Relaxed structures: Fm-3m BaS(100) on P63/mmc InGaO3(10-12)

4 cells of BaS(100) on 2 of InGaO3(10-12), with [001] along [1-210]; the film is strained by +4.3% and +4.0% in the plane and −1.4% along its normal. The learned potential PET-MAD placed the film on the substrate, for up to three pairs of terminations. DFT then relaxed up to 6 Å on each side of the interface, with the rest of the substrate held and the rest of the film rigid, and the same atoms of each slab alone.

The interface (24 Ba, 28 Ga, 28 In, 84 O and 24 S atoms), relaxed in r2SCAN+rVV10:
188
Lattice="6.643 0 0 0 13.3323 0 0 0 50.4" pbc="T T F"
O 1.644 6.358 7.195
O 4.965 6.358 7.195
O 1.664 2.352 7.481
O 4.986 2.352 7.481
O 3.318 10.963 7.967
O 6.639 10.963 7.967
Ga 0.003 2.117 8.141
Ga 3.325 2.117 8.141
In 3.307 5.934 8.239
In 6.628 5.934 8.239
In 1.659 12.188 8.62
In 4.98 12.188 8.62
O -0.001 0.28 8.794
O 3.321 0.28 8.794
Ga 0 9.484 9.088
Ga 3.322 9.484 9.088
O 3.319 7.758 9.662
O 6.641 7.758 9.662
O 0.001 3.117 9.781
O 3.323 3.117 9.781
O 1.665 5.364 9.759
O 4.987 5.364 9.759
O 1.662 10.02 9.844
O 4.983 10.02 9.844
Ga 1.662 3.62 10.581
Ga 4.984 3.62 10.581
O 1.662 12.451 10.769
O 4.983 12.451 10.769
In 1.659 7.049 11.031
In 4.981 7.049 11.031
In 0.001 0.505 11.062
In 3.322 0.505 11.062
O 1.663 1.823 11.471
O 4.984 1.823 11.471
Ga 1.661 10.677 11.623
Ga 4.983 10.677 11.623
O 1.661 8.874 12.317
O 4.982 8.874 12.317
O 1.66 4.423 12.359
O 4.982 4.423 12.359
O 0 6.609 12.354
O 3.321 6.609 12.354
O 0.001 11.049 12.416
O 3.322 11.049 12.416
O 0 0.339 13.248
O 3.322 0.339 13.248
Ga 0 4.827 13.226
Ga 3.322 4.827 13.226
In 1.661 1.701 13.659
In 4.982 1.701 13.659
In 0 8.367 13.659
In 3.322 8.367 13.659
O 0 3.063 14.07
O 3.322 3.063 14.07
Ga 0 11.907 14.091
Ga 3.322 11.907 14.091
O 0 10.143 14.935
O 3.322 10.143 14.935
O 0 5.655 14.956
O 3.322 5.655 14.956
O 1.661 7.832 14.977
O 4.982 7.832 14.977
O 1.661 12.321 14.956
O 4.982 12.321 14.956
O 1.661 1.58 15.842
O 4.982 1.58 15.842
Ga 1.661 6.069 15.821
Ga 4.982 6.069 15.821
In 0 2.942 16.254
In 3.322 2.942 16.254
In 1.661 9.608 16.254
In 4.982 9.608 16.254
O 1.661 4.305 16.665
O 4.982 4.305 16.665
Ga 1.661 13.148 16.686
Ga 4.982 13.148 16.686
O 1.661 11.385 17.53
O 4.982 11.385 17.53
O 0 0.23 17.551
O 3.322 0.23 17.551
O 1.661 6.896 17.551
O 4.982 6.896 17.551
O 0 9.074 17.573
O 3.322 9.074 17.573
O 0 2.821 18.437
O 3.322 2.821 18.437
Ga 0 7.31 18.416
Ga 3.322 7.31 18.416
In 1.661 4.184 18.849
In 4.982 4.184 18.849
In 0 10.85 18.849
In 3.322 10.85 18.849
Ga 0 1.057 19.281
Ga 3.322 1.057 19.281
O 0 5.546 19.26
O 3.322 5.546 19.26
O 1.661 1.472 20.135
O 4.982 1.473 20.147
O 3.332 8.157 20.097
O 6.635 8.156 20.098
O 1.661 10.341 20.149
O 3.348 12.617 20.144
O 6.617 12.617 20.144
O 4.983 10.32 20.178
Ga 1.662 8.54 20.86
O 4.983 4.077 21.046
Ga 4.983 8.499 20.961
O 1.66 4.079 21.084
In 1.661 12.153 21.412
In 3.354 5.444 21.47
In 6.611 5.447 21.468
In 4.983 12.085 21.487
O 1.662 6.771 21.727
Ga 1.662 2.282 21.925
Ga 4.98 2.279 21.892
O 4.982 6.802 21.864
O 1.665 9.23 22.599
O 4.984 9.353 22.649
O 1.662 0.506 22.666
O 4.981 0.509 22.749
O 3.349 2.719 22.735
O 6.614 2.712 22.733
O 0.075 11.483 22.822
O 3.249 11.481 22.822
Ga 0.013 9.74 23.406
Ga 3.313 9.739 23.411
O 0.03 5.578 23.778
O 3.294 5.58 23.78
In 1.662 7.023 23.837
In 3.334 13.258 24.146
In 6.633 13.268 24.144
Ga 0.033 3.761 24.328
Ga 3.285 3.765 24.336
O 0.092 8.306 24.548
In 4.986 6.952 24.556
O 3.235 8.304 24.555
O 1.658 3.163 24.893
O 4.982 3.642 25.047
O 4.987 12.334 25.021
O 1.663 0.048 25.306
S 5.009 7.384 27.055
Ba 1.693 1.436 27.41
Ba 1.697 7.903 27.385
Ba 5.019 11.381 27.375
S 1.701 10.968 27.486
S 5.023 1.202 27.581
Ba 5.019 4.33 27.641
S 1.708 4.744 27.574
S 1.699 1.222 30.62
Ba 5.02 1.151 30.65
Ba 1.7 4.553 30.644
S 1.698 7.881 30.556
Ba 5.019 7.864 30.614
S 5.02 11.139 30.592
Ba 1.699 11.217 30.553
S 5.021 4.58 30.697
Ba 1.699 1.201 33.771
S 5.021 1.201 33.771
S 1.699 4.534 33.771
Ba 5.021 4.534 33.771
Ba 1.699 7.867 33.771
S 5.021 7.867 33.771
S 1.699 11.2 33.771
Ba 5.021 11.2 33.771
S 1.699 1.201 36.921
Ba 5.021 1.201 36.921
Ba 1.699 4.534 36.921
S 5.021 4.534 36.921
S 1.699 7.867 36.921
Ba 5.021 7.867 36.921
Ba 1.699 11.2 36.921
S 5.021 11.2 36.921
Ba 1.704 1.203 40.092
S 5.018 1.2 40.096
S 1.696 4.533 40.096
Ba 5.025 4.536 40.092
Ba 1.704 7.869 40.092
S 5.018 7.866 40.096
S 1.696 11.199 40.096
Ba 5.025 11.203 40.092
S 1.699 1.196 43.18
Ba 5.021 1.196 43.166
Ba 1.699 4.529 43.166
S 5.021 4.529 43.18
S 1.699 7.862 43.18
Ba 5.021 7.862 43.166
Ba 1.699 11.195 43.166
S 5.021 11.195 43.18

The strained slab of Fm-3m BaS(100) alone (24 Ba and 24 S atoms), relaxed in r2SCAN+rVV10:
48
Lattice="6.643 0 0 0 13.3323 0 0 0 28.8" pbc="T T F"
Ba 1.706 1.212 6.576
S 5.026 1.216 6.565
S 1.706 4.556 6.566
Ba 5.026 4.551 6.575
Ba 1.708 7.873 6.573
S 5.024 7.876 6.565
S 1.707 11.22 6.563
Ba 5.027 11.218 6.574
S 1.705 7.888 9.649
S 5.025 11.218 9.649
S 1.699 1.222 9.652
Ba 5.028 1.221 9.656
Ba 1.702 4.553 9.656
S 5.026 4.553 9.651
Ba 5.026 7.885 9.654
Ba 1.705 11.216 9.653
Ba 1.705 1.22 12.827
S 5.027 1.22 12.827
S 1.705 4.553 12.827
Ba 5.027 4.553 12.827
Ba 1.705 7.886 12.827
S 5.027 7.886 12.827
S 1.705 11.219 12.827
Ba 5.027 11.219 12.827
S 1.705 1.22 15.977
Ba 5.027 1.22 15.977
Ba 1.705 4.553 15.977
S 5.027 4.553 15.977
S 1.705 7.886 15.977
Ba 5.027 7.886 15.977
Ba 1.705 11.219 15.977
S 5.027 11.219 15.977
Ba 1.71 1.222 19.148
Ba 5.031 4.555 19.148
Ba 1.71 7.888 19.148
Ba 5.031 11.222 19.148
S 5.023 1.219 19.152
S 1.702 4.552 19.152
S 5.023 7.885 19.152
S 1.702 11.219 19.152
S 1.705 1.215 22.237
Ba 5.027 1.215 22.222
Ba 1.705 4.548 22.222
S 5.026 4.548 22.237
S 1.705 7.881 22.237
Ba 5.027 7.881 22.222
Ba 1.705 11.214 22.222
S 5.026 11.214 22.237
